Relaxed structures: CdCl2 on SnS2

In the stack, the two sheets are strained by up to about 3% to share a cell.

The stack (Cd12Cl24S26Sn13), relaxed in r2SCAN+rVV10:
75
Lattice="13.2222 0 0 -6.6111 11.4507 0 0 0 23.2113" pbc="T T F"
S 7.63 0.293 7.002
S 4.068 1.174 7.004
S 0.51 2.054 7.004
S 10.171 2.936 7.004
S 6.611 3.817 7.002
S 3.05 4.697 7.003
S -0.508 5.579 7.005
S 9.153 6.461 7.003
S 5.594 7.341 7.004
S 2.034 8.222 7.005
S -1.527 9.101 7.004
S -5.087 9.982 7.003
S 4.578 10.865 7.003
Sn 0 0 8.466
Sn 9.662 0.88 8.466
Sn 6.102 1.762 8.464
Sn 2.543 2.643 8.467
Sn -1.017 3.522 8.467
Sn 8.645 4.403 8.464
Sn 5.087 5.286 8.465
Sn 1.526 6.166 8.469
Sn -2.034 7.047 8.468
Sn 7.629 7.928 8.467
Sn 4.069 8.808 8.468
Sn 0.508 9.689 8.468
Sn -3.052 10.57 8.467
S 2.036 0.584 9.934
S 11.698 1.472 9.931
S 8.138 2.351 9.919
S 4.575 3.224 9.924
S 1.015 4.111 9.933
S -2.546 4.996 9.929
S 7.114 5.872 9.926
S 3.557 6.75 9.932
S 0.001 7.634 9.934
S -3.56 8.515 9.933
S 6.102 9.396 9.935
S 2.546 10.277 9.929
S -1.011 11.155 9.927
Cl 4.713 0.172 13.309
Cl 11.328 0.165 13.305
Cl 1.41 2.081 13.301
Cl 8.021 2.076 13.317
Cl -1.892 3.984 13.305
Cl 4.718 3.993 13.311
Cl 1.413 5.896 13.302
Cl 8.029 5.895 13.311
Cl -1.894 7.804 13.301
Cl 4.719 7.805 13.302
Cl -5.199 9.714 13.3
Cl 1.407 9.711 13.304
Cd 0.31 0.17 14.759
Cd 6.921 0.17 14.761
Cd 3.615 2.078 14.76
Cd 10.227 2.078 14.76
Cd 0.31 3.987 14.758
Cd 6.921 3.987 14.76
Cd -2.995 5.896 14.76
Cd 3.616 5.896 14.759
Cd 0.31 7.804 14.758
Cd 6.921 7.804 14.759
Cd -2.996 9.712 14.758
Cd 3.616 9.712 14.758
Cl 2.512 0.17 16.214
Cl 9.124 0.17 16.214
Cl -0.791 2.078 16.215
Cl 5.82 2.078 16.215
Cl 2.514 3.987 16.215
Cl 9.125 3.987 16.215
Cl -0.793 5.895 16.213
Cl 5.819 5.896 16.214
Cl -4.097 7.804 16.215
Cl 2.515 7.804 16.214
Cl -0.792 9.712 16.215
Cl 5.82 9.712 16.215
